Relaxed structures: amorphous W52Ir27Si21

A learned potential made each cell by melting and quenching, and DFT then relaxed it at 0 K.

A cell of the glass, with its volume free (Ir26Si21W51), relaxed in r2SCAN:
98
Lattice="11.4097 0 0 0 11.4097 0 0 0 11.4097" pbc="T T T"
W 4.631 1.489 0.015
Si 5.961 5.018 0.091
Ir 3.418 9.366 0.105
Ir 1.941 0.281 0.23
W 2.057 2.859 0.264
Ir 4.27 6.6 0.606
Ir 6.065 8.875 0.61
Ir 10.989 10.431 0.577
Si 6.875 2.533 0.707
W 1.97 5.425 0.737
Ir 8.746 8.878 0.964
Ir 7.035 0.035 1.153
Si 7.141 6.933 1.298
Ir 11.139 3.76 1.532
Si 1.835 7.901 1.454
Ir 9.527 6.299 1.691
Ir 8.984 2.082 1.81
W 4.391 3.915 1.804
Si 4.73 10.86 1.782
W 0.301 1.224 2.308
Ir 3.162 1.38 2.366
W 7.056 4.456 2.367
Ir 11.08 8.533 2.528
W 2.106 10.27 2.534
W 9.296 10.833 2.549
Si 1.858 3.591 2.733
W 4.182 8.431 2.662
W 0.57 5.998 2.799
W 5.807 1.953 2.872
Si 9.497 4.394 3.123
Ir 3.531 5.82 3.242
W 6.747 9.436 3.176
Si 8.385 7.507 3.43
Ir 6.093 6.717 3.543
Si 7.326 0.325 4.08
W 1.821 7.862 4.266
W 0.206 10.461 4.292
W 4.451 11.013 4.341
Si 2.058 0.837 4.389
W 8.003 2.848 4.435
W 9.855 1.023 4.527
W 0.009 3.612 4.547
W 3.54 3.153 4.589
Ir 10.262 6.679 4.624
Ir 9.323 9.294 4.737
W 5.839 4.31 4.862
Si 1.812 5.406 4.915
W 4.458 8.524 5.265
W 5.606 1.51 5.732
Si 6.778 7.096 5.701
W 8.563 5.106 5.752
W 6.886 9.847 5.821
Si 11.32 8.339 5.907
W 2.238 9.987 5.862
W 4.237 5.992 5.978
Ir 0.541 1.21 6.185
Ir 8.094 0.741 6.466
Ir 3.119 1.37 6.615
W 9.848 2.832 6.595
W 1.706 3.825 6.762
W 10.36 10.501 7.031
W 1.973 6.935 7.053
W 7.129 3.006 7.2
W 10.85 5.72 7.156
W 8.723 7.844 7.184
W 4.709 10.711 7.196
W 4.364 3.691 7.45
W 6.561 5.518 7.671
W 5.819 8.107 7.796
Ir 1.644 10.925 8.158
W 0.24 8.471 8.34
W 7.737 10.309 8.25
W 3.238 8.838 8.384
Si 11.266 0.922 8.607
W 8.933 4.611 8.576
Ir 4.095 6.126 8.614
Ir 4.861 1.493 8.687
Ir 11.227 3.305 8.671
W 8.919 1.463 9.011
W 2.145 2.034 9.159
Ir 1.924 4.769 9.177
Si 9.82 6.902 9.33
W 9.658 9.468 9.728
Ir 5.552 10.23 9.701
Si 3.396 11.213 9.745
W 6.754 3.286 9.76
W 7.534 7.986 9.913
Si 6.841 0.725 10.132
Si 4.888 7.836 10.135
W 2.12 7.175 10.228
W 4.111 3.857 10.335
Si 1.233 9.712 10.337
W 11.168 5.137 10.612
Ir 8.125 5.583 10.903
Si 9.105 3.266 11.033
W 11.074 1.685 11.08
Si 9.066 0.231 11.293
W 11.142 7.687 11.357

A cell of the glass, with its volume free (Ir28Si21W53), relaxed in r2SCAN:
102
Lattice="11.542 0 0 0 11.542 0 0 0 11.542" pbc="T T T"
Ir 0.778 0.975 0.049
Ir 8.433 7.168 0.218
Ir 2.222 6.227 0.348
W 4.829 10.307 0.453
W 9.54 0.265 0.6
W 6.642 0.605 0.707
W 4.871 7.279 0.705
Si 3.083 1.236 0.76
Si 9.689 9.267 1.072
Si 8.013 2.677 1.203
W 7.156 9.643 1.175
W 6.388 5.051 1.322
Ir 2.304 10.422 1.339
W 5.252 2.735 1.44
W 0.455 8.078 1.468
Ir 9.435 4.514 1.658
Ir 11.27 2.408 2.058
Si 3.78 5.207 2.058
Ir 2.562 3.127 2.222
Si 9.912 6.774 2.211
Si 7.082 7.297 2.195
W 11.317 10.845 2.227
W 0.617 5.216 2.298
W 2.776 7.543 2.534
Ir 4.298 0.452 2.752
W 4.594 9.336 2.938
W 8.616 11.296 3.028
Ir 6.821 1.701 3.238
W 1.67 0.79 3.385
Ir 10.023 8.816 3.485
W 9.156 2.836 3.619
Ir 7.589 5.3 3.585
Si 1.762 9.711 3.6
W 5.129 6.751 3.683
Ir 7.299 8.959 3.801
W 5.173 4.057 3.924
W 0.444 7.159 4.098
Si 6.102 11.021 4.231
W 0.663 3.469 4.314
W 10.676 0.833 4.414
W 9.952 5.298 4.467
W 2.666 5.377 4.479
Si 3.068 2.704 4.709
Ir 2.885 8.292 5.156
W 3.393 11.11 5.225
W 5.272 1.653 5.4
Ir 0.207 9.858 5.482
W 8.934 10.161 5.532
W 5.444 8.74 5.634
W 8.05 1.147 5.689
W 7.263 3.647 5.698
W 7.525 6.717 5.784
W 1.38 1.217 6.036
W 10.339 3.025 6.109
Si 5.012 5.846 6.07
Ir 0.374 5.546 6.245
W 9.887 7.682 6.186
Si 1.75 3.712 6.745
Si 0.995 7.898 6.719
Ir 4.225 3.684 6.77
W 5.949 10.98 6.761
W 10.526 0.411 6.95
Ir 2.904 6.371 7.155
W 9.25 5.175 7.268
Si 7.505 8.955 7.308
W 3.657 9.65 7.528
Ir 3.749 0.72 7.798
Ir 5.602 7.352 7.882
W 6.239 1.96 8.012
W 6.728 4.829 7.952
Ir 1.162 11.02 8.114
W 8.218 11.328 8.055
W 10.489 9.421 8.186
W 8.842 2.619 8.336
Ir 0.229 2.287 8.391
Ir 10.971 6.668 8.586
W 8.3 7.276 8.847
Ir 1.658 8.439 8.937
Ir 2.341 4.049 9.029
Si 4.729 3.73 9.119
Si 11.035 4.322 9.159
W 5.767 11.009 9.456
W 10.414 0.396 9.583
W 3.826 6.288 9.576
Si 2.201 1.716 9.702
Si 1.349 6.082 9.716
Ir 4.33 8.782 9.85
W 8.771 5.045 10.087
W 2.721 10.85 10.113
Si 7.949 1.007 10.186
W 6.262 5.871 10.282
W 8.625 9.821 10.273
Ir 4.575 1.561 10.456
Si 10.42 7.971 10.477
Si 6.547 8.465 10.466
W 6.791 3.214 10.565
W 0.193 10.039 10.906
W 10.111 2.774 11.055
Ir 4.015 4.278 11.338
Si 2.442 8.53 11.33
Ir 11.014 5.855 11.425
W 1.082 3.71 11.49

A cell of the glass, with its volume free (Ir26Si21W51), relaxed in r2SCAN:
98
Lattice="11.4033 0 0 0 11.4033 0 0 0 11.4033" pbc="T T T"
W 1.523 4.823 0.242
W 0.246 9.584 0.172
W 2.729 2.376 0.319
W 10.474 2.532 0.554
Ir 8.191 3.977 0.886
W 7.385 8.628 1.299
Si 5.884 0.367 1.42
W 5.602 2.912 1.381
Ir 5.972 5.879 1.43
Si 8.74 6.296 1.362
Ir 0.635 7.252 1.431
Ir 2.204 11.22 1.377
Ir 4.634 9.7 1.543
W 3.301 6.817 1.683
Ir 10.612 4.788 1.925
Ir 8.06 11.129 2.045
W 10.956 0.07 2.266
W 3.403 4.194 2.269
W 0.95 2.418 2.445
W 9.835 9.006 2.441
Si 1.405 9.241 2.523
W 3.927 1.363 2.714
W 9.369 2.298 2.923
Si 5.495 7.847 2.888
Si 7.336 4.055 2.986
W 1.275 5.328 3.179
Ir 8.989 6.89 3.587
W 6.825 1.564 3.811
Ir 3.47 8.763 3.788
Ir 5.933 10.349 4.043
W 2.095 11.355 4.092
W 5.126 3.752 4.202
Ir 6.457 6.049 4.157
Ir 0.844 7.71 4.338
W 3.653 6.036 4.407
Si 7.629 8.677 4.427
Si 11.228 10.007 4.407
W 8.83 10.949 4.409
W 2.385 2.974 4.552
W 10.946 3.681 4.786
W 11.355 1.143 4.992
W 8.387 4.298 5.219
Si 10.541 6.305 5.198
W 4.591 1.212 5.251
Si 8.793 1.809 5.378
Si 4.041 10.188 5.677
Si 2.61 8.033 5.897
W 5.345 8.009 5.868
W 1.496 5.411 5.969
Ir 9.889 8.68 5.993
W 7.987 6.807 6.205
Si 5.674 5.402 6.29
Ir 6.875 0.258 6.355
W 6.525 2.913 6.39
W 2.51 0.732 6.601
W 3.684 3.673 6.692
Ir 0.653 10.341 6.668
Ir 1.049 2.97 7.029
W 9.586 11.338 6.958
Ir 10.441 5.158 7.219
W 7.639 9.229 7.305
W 9.816 2.65 7.376
W 3.554 6.335 7.396
W 0.609 7.751 7.395
Si 4.858 1.594 7.881
W 7.741 4.851 7.924
Si 0.333 0.798 8.138
W 5.23 10.423 8.068
W 6.044 7.138 8.359
W 9.34 7.13 8.533
Ir 1.335 5.264 8.628
Ir 7.261 2.121 8.716
W 5.268 4.429 8.724
Si 3.708 8.454 8.891
W 10.483 9.575 8.901
Ir 2.546 1.527 9.024
Ir 1.864 9.999 9.129
Si 7.739 11.162 9.058
Ir 9.707 1.128 9.52
Si 2.998 3.805 9.503
W 0.404 3.093 9.706
Ir 9.31 3.928 9.736
W 7.611 8.808 9.872
W 0.769 7.394 10.017
Ir 3.325 6.319 10.112
W 5.027 1.939 10.466
Si 6.834 3.705 10.47
W 7.407 6.21 10.536
Ir 5.82 10.655 10.644
Si 3.419 11.307 10.651
W 0.564 0.629 10.823
Si 10.571 5.464 10.957
Ir 9.704 7.742 11.138
W 5.283 7.879 11.072
Si 4.49 4.728 11.344
W 9.245 10.502 11.258
W 7.821 1.443 11.387
W 2.744 8.828 11.359

A cell of the glass, with its volume free (Ir28Si21W53), relaxed in r2SCAN:
102
Lattice="11.5664 0 0 0 11.5664 0 0 0 11.5664" pbc="T T T"
Ir 11.36 6.926 0.132
W 1.212 2.592 0.22
Si 5.731 11.351 0.297
W 3.245 0.629 0.439
Ir 9.347 10.909 0.557
W 5.983 7.661 0.752
Ir 3.906 9.505 0.847
Ir 3.841 3.471 0.891
Si 7.864 5.963 0.878
Si 11.067 9.297 0.88
Si 1.877 7.806 1.032
W 10.124 1.799 1.228
W 8.118 3.57 1.261
W 11.076 4.624 1.302
Ir 8.964 8.011 1.369
W 0.503 0.041 1.584
W 7.481 1.038 1.752
W 3.859 6.323 1.829
Si 5.266 2.206 2.186
W 1.857 4.531 2.431
W 6.06 5.136 2.48
Si 11.083 7.087 2.491
W 7.284 10.04 2.451
W 2.711 1.788 2.724
Ir 4.979 11.4 2.666
Si 0.364 2.537 2.77
Si 4.86 8.706 2.81
W 2.531 10.449 2.815
Ir 8.924 5.643 3.009
Ir 0.193 9.388 3.193
Ir 9.778 11.36 3.261
Ir 1.973 7.432 3.463
W 9.64 3.093 3.554
W 7.073 7.572 3.587
Si 9.395 8.907 3.56
Ir 6.776 2.857 3.791
Ir 11.433 5.418 4.14
W 0.781 0.445 4.262
Ir 4.211 4.157 4.297
Si 8.245 1.052 4.468
W 4.554 6.882 4.46
Si 5.877 0.575 4.767
Si 2.185 5.35 4.936
Ir 5.232 9.61 4.922
Ir 3.501 0.189 4.955
W 6.971 5.202 5.06
W 7.847 10.132 5.151
Si 2.722 2.413 5.256
Si 0.382 7.533 5.32
W 2.148 9.442 5.403
W 0.199 2.857 5.504
Si 9.56 4.763 5.548
W 9.261 7.28 5.497
W 10.902 9.928 5.605
Ir 8.194 2.893 6.035
W 10.214 0.818 6.196
W 6.851 7.678 6.272
W 5.587 2.743 6.37
W 4.827 5.522 6.704
W 1.384 0.121 6.765
Ir 2.357 6.941 6.806
Si 4.322 8.27 6.786
W 7.384 0.495 6.965
W 0.114 5.315 7.003
W 2.402 4.067 7.19
Si 3.971 10.906 7.22
Ir 3.485 1.719 7.533
Ir 11.064 7.926 7.511
W 9.034 9.848 7.506
W 7.559 5.148 7.601
Ir 6.041 9.826 7.658
Ir 9.98 3.599 7.815
Si 8.719 7.455 8.097
Ir 2.318 9.348 8.159
W 0.654 2.212 8.32
W 11.432 10.48 8.526
Ir 9.702 0.986 8.656
W 7.538 2.466 8.657
W 5.32 3.832 8.734
W 5.68 6.98 8.877
Ir 3.351 5.587 9.047
W 5.191 0.637 9.312
Ir 10.084 5.911 9.368
W 1.128 7.269 9.423
W 7.684 11.086 9.419
W 2.155 0.421 9.47
W 0.744 4.524 9.602
W 3.144 2.966 9.994
W 10.086 8.694 10.028
Si 3.678 10.201 9.96
W 7.88 4.408 10.337
Ir 7.743 7.088 10.318
Ir 5.822 9.447 10.31
W 10.183 3.069 10.396
W 3.574 7.702 10.519
Ir 11.414 0.586 10.592
W 1.4 9.696 10.926
Si 8.364 1.489 10.964
W 5.397 5.364 11.065
W 5.915 2.368 11.16
Si 7.878 9.339 11.316
W 2.277 5.412 11.505

A cell of the glass, with its volume free (Ir26Si21W51), relaxed in r2SCAN:
98
Lattice="11.3998 0 0 0 11.3998 0 0 0 11.3998" pbc="T T T"
W 10.671 2.742 0.16
W 6.314 4.934 0.336
Si 10.843 5.821 0.259
W 8.182 9.576 0.312
Ir 5.245 10.164 0.351
W 5.645 1.38 0.666
W 0.625 0.569 0.987
Ir 1.397 4.762 0.977
W 8.4 6.681 1.042
Si 3.616 8.565 1.05
W 3.992 3.332 1.11
Si 4.088 6.012 1.17
Ir 8.324 1.107 1.256
Ir 8.842 4.126 1.431
W 10.649 8.117 1.427
Ir 3.364 0.548 1.659
W 6.04 7.711 1.753
W 10.042 10.623 1.955
W 1.442 9.486 2.052
Si 6.798 10.71 2.155
W 6.589 3.281 2.312
Si 11.047 4.269 2.45
Si 1.185 6.794 2.36
W 1.538 2.49 2.819
W 10.231 1.905 2.96
Ir 3.018 4.819 3.169
Ir 3.401 7.485 3.153
W 8.441 8.855 3.155
W 4.517 9.994 3.157
Ir 9.925 6.219 3.448
Ir 5.556 1.077 3.506
W 5.497 5.385 3.535
Si 7.574 6.64 3.483
Si 0.413 11.276 3.601
Si 4.296 2.996 3.724
Si 8.689 4.014 3.844
Si 7.918 1.222 3.949
W 10.899 8.737 4.18
W 2.873 0.8 4.292
Ir 1.255 6.259 4.626
Ir 6.787 10.35 4.609
W 5.803 7.764 4.932
Ir 9.539 11.096 4.874
W 11.086 4.113 4.987
Si 3.136 8.952 4.956
W 6.671 3.256 5.137
Ir 0.381 1.549 5.285
W 2.275 3.572 5.395
Si 3.493 6.366 5.414
Ir 1.439 10.332 5.611
W 7.765 5.627 5.766
W 4.493 10.892 5.843
W 9.169 2.476 5.919
W 8.226 8.652 5.94
Ir 4.538 2.221 6.041
W 10.444 6.732 6.029
Ir 5.009 5.098 6.56
W 1.417 7.87 6.707
Si 8.373 0.105 6.951
Si 1.018 5.286 7.018
W 10.54 9.233 6.968
Ir 4.121 8.584 7.102
W 2.444 0.972 7.228
Ir 6.487 10.251 7.425
Ir 10.637 0.398 7.5
W 0.579 2.778 7.54
W 10.039 4.634 7.588
W 6.314 7.361 7.57
Ir 7.013 1.97 7.714
Si 4.897 1.112 8.134
Ir 3.234 3.461 8.081
W 7.482 4.422 8.088
W 8.867 7.022 8.119
Si 1.189 10.451 8.161
W 2.934 6.195 8.313
W 0.032 7.014 8.91
W 9.723 2.451 8.954
Si 5.339 5.38 8.997
W 8.764 9.598 8.971
Ir 2.292 8.645 9.083
Ir 4.228 10.399 9.054
W 0.774 4.514 9.586
Ir 0.804 0.955 9.666
Si 6.238 9.3 9.708
Ir 5.433 3.113 9.826
W 6.895 0.414 9.936
W 7.105 7.038 10.124
W 3.528 1.352 10.235
Ir 9.219 5.018 10.186
W 4.419 7.411 10.324
W 3.346 4.742 10.43
W 9.636 0.266 10.489
Si 9.578 7.748 10.476
W 11.359 9.57 10.62
W 7.812 2.779 10.682
W 1.597 7.241 11.134
W 2.447 10.38 11.082
Si 1.769 2.621 11.378

A cell of the glass, with its volume free (Ir28Si21W53), relaxed in r2SCAN:
102
Lattice="11.5443 0 0 0 11.5443 0 0 0 11.5443" pbc="T T T"
W 3.227 8.563 0.133
W 4.004 11.42 0.22
W 6.465 10.163 0.338
W 5.668 1.862 0.441
Si 0.504 2.655 0.585
W 3.085 2.881 0.622
Ir 3.548 5.881 0.744
W 8.331 8.063 0.882
W 10.882 0.359 0.974
Ir 5.654 7.673 1.036
Ir 1.206 4.813 1.337
W 10.625 6.588 1.273
Ir 8.319 5.242 1.591
W 10.823 9.294 1.554
Ir 1.912 10.465 1.628
W 1.445 7.574 1.661
W 5.666 4.339 1.772
W 8.058 2.283 2.018
W 8.613 10.984 2.06
Si 6.05 0.102 2.342
W 10.293 3.585 2.304
Ir 4.461 9.84 2.495
W 3.471 1.084 2.661
Si 4.047 7.451 2.72
Si 3.316 4.209 2.935
Si 6.743 6.612 2.883
W 1.244 2.429 3.014
Si 9.2 7.926 3.234
W 6.988 9.309 3.313
Ir 5.781 2.149 3.418
Si 0.45 5.425 3.451
W 0.618 11.467 3.509
Ir 10.089 1.336 3.65
Ir 0.711 8.867 3.807
Ir 9.717 5.735 3.918
W 7.43 4.242 3.967
Ir 2.331 6.647 4.052
Si 2.788 9.986 4.159
W 9.787 10.08 4.27
W 7.621 0.45 4.438
Ir 4.916 5.706 4.395
Ir 11.172 3.573 4.852
W 5.12 11.261 4.989
W 3.929 2.876 5.109
Ir 7.497 7.002 5.105
W 5.018 8.568 5.095
Ir 2.397 0.717 5.242
Si 8.916 2.554 5.533
W 10.369 7.885 5.604
Si 0.1 1.419 5.735
Si 2.932 5.292 5.9
W 7.718 9.64 5.952
Ir 6.382 2.487 6.083
Ir 0.397 10.439 6.053
Si 6.298 4.93 6.18
W 1.681 7.849 6.15
Ir 9.559 0.301 6.328
W 0.141 5.568 6.273
W 8.953 5.007 6.437
W 1.806 3.215 6.678
W 2.973 10.084 6.733
Si 6.807 0.342 7.022
Si 6.532 7.71 7.226
W 4.202 1.139 7.295
W 4.178 7.173 7.273
Ir 10.532 2.974 7.52
W 5.392 9.897 7.613
Ir 10.153 9.457 7.718
W 4.353 4.159 7.845
W 8.82 7.254 7.92
W 1.266 1.033 8.026
Si 0.154 7.613 8.127
Ir 2.028 5.703 8.214
W 8.612 1.355 8.519
W 6.614 5.536 8.558
Si 0.826 10.145 8.575
Ir 10.835 5.517 8.774
W 7.956 10.236 8.834
Ir 6.408 2.577 8.916
Si 8.791 4.082 8.878
Ir 2.328 8.303 8.916
Ir 3.173 10.944 9.225
W 1.101 3.275 9.381
W 5.772 0.258 9.569
W 3.599 2.12 9.651
Ir 10.515 11.133 9.79
W 4.576 6.821 9.925
W 6.995 8.162 10.025
Si 4.819 9.43 10.06
Si 2.879 4.754 10.242
W 10.255 8.193 10.245
W 10.438 2.127 10.265
Ir 8.729 6.119 10.428
W 5.185 4.156 10.625
W 0.97 6.647 10.679
W 1.488 0.754 10.883
Ir 0.885 9.547 10.995
W 8.165 0.898 11.085
W 7.883 3.458 11.193
W 10.55 4.537 11.249
Si 9.029 10.129 11.295
Si 6.63 5.91 11.393
